Relaxed structures: P63/mmc Cd(0001) on Pnma LaBO3(101)

14 cells of Cd(0001) on 2 of LaBO3(101), with [1-100] along [010]; the film is strained by −1.1% and −3.4% in the plane and +5.0% along its normal. The learned potential PET-MAD placed the film on the substrate, for up to three pairs of terminations. DFT then relaxed up to 6 Å on each side of the interface, with the rest of the substrate held and the rest of the film rigid, and the same atoms of each slab alone.

The interface (B32Cd70La32O96), relaxed in r2SCAN+rVV10:
230
Lattice="5.1083 0 0 0 20.1528 0 0 0 46.08" pbc="T T F"
O 2.606 9.908 6.985
O 5.049 9.9 6.98
O 2.606 19.985 6.985
O 5.049 19.977 6.98
B 3.83 0.333 7.323
B 3.83 10.41 7.323
La 1.274 1.937 7.449
La 1.274 12.013 7.449
O 0.097 4.09 7.785
O 2.449 4.072 7.812
O 2.449 14.149 7.812
O 0.097 14.167 7.785
B 1.275 4.732 8.044
B 1.275 14.809 8.044
O 3.836 1.513 8.077
La 1.276 8.255 8.098
O 3.836 11.589 8.077
La 1.276 18.331 8.098
O 1.282 5.943 8.717
O 3.832 7.54 8.652
O 1.282 16.019 8.717
O 3.832 17.616 8.652
La 3.829 5.213 9.475
La 3.829 15.289 9.475
B 3.832 8.566 9.553
B 3.832 18.642 9.553
O 1.279 1.774 9.736
O 1.279 11.851 9.736
O 2.65 9.143 9.962
O 5.015 9.141 9.96
O 2.65 19.22 9.962
O 5.015 19.218 9.96
B 1.279 2.987 10.409
B 1.279 13.063 10.409
La 3.833 1.369 10.499
La 3.833 11.445 10.499
O 0.093 3.537 10.802
O 2.465 3.531 10.815
O 0.093 13.614 10.802
O 2.465 13.607 10.815
O 2.644 6.494 11.63
O 5.018 6.494 11.63
O 2.644 16.571 11.63
O 5.018 16.57 11.63
La 1.278 8.622 11.987
La 1.278 18.698 11.987
B 3.831 7.037 12.059
B 3.831 17.114 12.059
O 0.091 0.855 12.473
O 2.463 0.855 12.473
O 0.091 10.931 12.473
O 2.463 10.931 12.473
La 1.277 4.754 12.773
O 3.831 8.205 12.777
La 1.277 14.83 12.773
O 3.831 18.281 12.777
B 1.277 1.437 12.856
B 1.277 11.514 12.856
O 3.831 4.145 13.467
O 3.831 14.221 13.467
O 1.277 2.506 13.714
O 1.277 12.583 13.714
B 3.831 5.214 14.325
B 3.831 15.29 14.325
La 3.831 1.897 14.408
O 1.277 8.523 14.403
La 3.831 11.974 14.408
O 1.277 18.599 14.403
O 2.645 5.797 14.707
O 5.018 5.797 14.707
O 2.645 15.873 14.707
O 5.018 15.873 14.707
B 1.277 9.69 15.122
B 1.277 19.766 15.122
La 3.831 8.074 15.21
La 3.831 18.15 15.21
O 0.091 0.17 15.543
O 2.463 0.17 15.543
O 0.091 10.246 15.543
O 2.463 10.246 15.543
O 2.645 3.136 16.384
O 5.018 3.136 16.384
O 2.645 13.212 16.384
O 5.018 13.212 16.384
La 1.277 5.308 16.716
La 1.277 15.385 16.716
B 3.831 3.692 16.804
B 3.831 13.768 16.804
O 0.091 7.585 17.219
O 2.463 7.585 17.219
O 0.091 17.662 17.219
O 2.463 17.662 17.219
La 1.277 1.408 17.518
O 3.831 4.859 17.523
La 1.277 11.485 17.518
O 3.831 14.935 17.523
B 1.277 8.168 17.601
B 1.277 18.245 17.601
O 3.831 0.799 18.212
O 3.831 10.876 18.212
O 1.277 9.237 18.459
O 1.277 19.314 18.459
B 3.831 1.868 19.07
O 1.277 5.177 19.149
B 3.831 11.944 19.07
O 1.277 15.254 19.149
La 3.831 8.628 19.153
La 3.831 18.705 19.153
O 2.645 2.451 19.453
O 5.018 2.451 19.453
O 2.645 12.527 19.453
O 5.018 12.527 19.453
La 3.837 4.747 19.941
B 1.276 6.34 19.891
La 3.827 14.824 19.941
B 1.279 16.416 19.891
O 0.087 6.887 20.304
O 2.462 6.883 20.319
O 0.093 16.96 20.319
O 2.468 16.963 20.305
O 2.631 9.858 21.075
O 5.034 19.933 21.075
O 5.002 9.824 21.21
O 2.663 19.901 21.214
La 1.287 1.931 21.436
La 1.27 12.008 21.434
B 3.865 0.322 21.539
B 3.801 10.399 21.536
O 0.109 4.239 21.956
O 2.477 4.229 21.979
O 0.081 14.309 21.979
O 2.448 14.313 21.957
O 3.877 1.531 22.203
O 3.791 11.608 22.199
B 1.291 4.802 22.378
La 1.297 8.132 22.41
B 1.267 14.879 22.379
La 1.261 18.208 22.411
O 3.82 7.412 23.119
O 3.849 17.488 23.121
O 1.283 5.828 23.283
O 1.277 15.904 23.285
La 3.852 5.141 23.845
La 3.815 15.216 23.847
O 1.369 1.721 23.877
B 3.841 8.564 23.877
O 1.192 11.793 23.874
B 3.829 18.642 23.877
O 2.708 9.318 23.998
O 4.961 19.397 23.995
O 5.028 9.058 24.356
O 2.642 19.134 24.361
La 3.817 1.297 24.556
B 1.287 2.911 24.583
La 3.852 11.371 24.55
B 1.276 12.983 24.581
O 0.045 3.393 24.877
O 2.518 13.462 24.874
O 2.469 3.496 24.958
O 0.094 13.569 24.955
Cd 0.121 8.53 26.752
Cd 2.505 18.601 26.761
Cd 2.577 4.137 27.328
Cd 2.626 7.044 27.348
Cd 0.056 14.215 27.324
Cd 5.108 17.116 27.35
Cd 0.052 5.667 27.545
Cd 2.617 9.876 27.619
Cd 2.572 15.741 27.555
Cd 5.086 19.947 27.61
Cd 0.005 2.738 27.735
Cd 2.616 12.822 27.747
Cd 2.532 1.216 27.87
Cd 0.075 11.298 27.857
Cd 3.509 8.449 30.193
Cd 0.931 18.533 30.214
Cd 3.479 17.118 30.334
Cd 0.932 4.168 30.363
Cd 3.482 5.607 30.435
Cd 0.939 7.038 30.359
Cd 3.493 14.245 30.427
Cd 0.924 15.686 30.397
Cd 0.909 1.258 30.523
Cd 3.471 2.736 30.491
Cd 0.945 9.873 30.485
Cd 3.488 11.328 30.531
Cd 0.932 12.811 30.466
Cd 3.474 19.955 30.491
Cd 2.648 1.272 33.263
Cd 0.093 2.711 33.263
Cd 2.648 4.151 33.263
Cd 0.093 5.59 33.263
Cd 2.648 7.03 33.263
Cd 0.093 8.469 33.263
Cd 2.648 9.909 33.263
Cd 0.093 11.348 33.263
Cd 2.648 12.788 33.263
Cd 0.093 14.227 33.263
Cd 2.648 15.667 33.263
Cd 0.093 17.106 33.263
Cd 2.648 18.546 33.263
Cd 0.093 19.985 33.263
Cd 0.946 1.266 36.172
Cd 3.5 2.706 36.172
Cd 0.946 4.145 36.172
Cd 3.5 5.585 36.172
Cd 0.946 7.024 36.172
Cd 3.5 8.464 36.172
Cd 0.946 9.903 36.172
Cd 3.5 11.343 36.172
Cd 0.946 12.782 36.172
Cd 3.5 14.222 36.172
Cd 0.946 15.661 36.172
Cd 3.5 17.101 36.172
Cd 0.946 18.54 36.172
Cd 3.5 19.98 36.172
Cd 2.649 1.27 39.082
Cd 0.095 2.71 39.082
Cd 2.649 4.149 39.082
Cd 0.095 5.589 39.082
Cd 2.649 7.028 39.082
Cd 0.095 8.468 39.082
Cd 2.649 9.907 39.082
Cd 0.095 11.347 39.082
Cd 2.649 12.786 39.082
Cd 0.095 14.226 39.082
Cd 2.649 15.665 39.082
Cd 0.095 17.105 39.082
Cd 2.649 18.544 39.082
Cd 0.095 19.984 39.082

The strained slab of P63/mmc Cd(0001) alone (Cd70), relaxed in r2SCAN+rVV10:
70
Lattice="5.1083 0 0 0 20.1528 0 0 0 25.6" pbc="T T F"
Cd 2.666 1.304 7.014
Cd 0.112 2.741 6.997
Cd 2.666 4.184 7.043
Cd 0.114 5.621 6.982
Cd 0.117 8.5 7.019
Cd 2.675 9.938 6.998
Cd 2.673 12.814 6.982
Cd 0.117 14.259 7.049
Cd 2.667 15.698 7.019
Cd 0.114 17.138 7.038
Cd 2.669 18.576 7.046
Cd 0.113 20.018 7.008
Cd 2.67 7.06 7.071
Cd 0.121 11.38 7.052
Cd 0.943 1.268 9.924
Cd 3.5 2.714 9.914
Cd 0.944 4.146 9.928
Cd 3.503 5.593 9.922
Cd 0.957 7.026 9.926
Cd 3.518 8.473 9.931
Cd 0.963 9.907 9.928
Cd 3.513 11.349 9.924
Cd 0.961 12.786 9.922
Cd 3.507 14.228 9.932
Cd 0.952 15.665 9.931
Cd 3.506 17.108 9.938
Cd 0.95 18.544 9.917
Cd 3.5 19.989 9.927
Cd 2.681 1.265 12.799
Cd 0.127 2.705 12.799
Cd 2.681 4.144 12.799
Cd 0.127 5.584 12.799
Cd 2.681 7.023 12.799
Cd 0.127 8.463 12.799
Cd 2.681 9.902 12.799
Cd 0.127 11.342 12.799
Cd 2.681 12.781 12.799
Cd 0.127 14.22 12.799
Cd 2.681 15.66 12.799
Cd 0.127 17.099 12.799
Cd 2.681 18.539 12.799
Cd 0.127 19.979 12.799
Cd 0.98 1.26 15.708
Cd 3.534 2.699 15.708
Cd 0.98 4.139 15.708
Cd 3.534 5.578 15.708
Cd 0.98 7.018 15.708
Cd 3.534 8.457 15.708
Cd 0.98 9.897 15.708
Cd 3.534 11.336 15.708
Cd 0.98 12.776 15.708
Cd 3.534 14.215 15.708
Cd 0.98 15.655 15.708
Cd 3.534 17.094 15.708
Cd 0.98 18.534 15.708
Cd 3.534 19.973 15.708
Cd 2.683 1.264 18.618
Cd 0.129 2.703 18.618
Cd 2.683 4.143 18.618
Cd 0.129 5.582 18.618
Cd 2.683 7.022 18.618
Cd 0.129 8.461 18.618
Cd 2.683 9.901 18.618
Cd 0.129 11.34 18.618
Cd 2.683 12.78 18.618
Cd 0.129 14.219 18.618
Cd 2.683 15.659 18.618
Cd 0.129 17.098 18.618
Cd 2.683 18.538 18.618
Cd 0.129 19.977 18.618
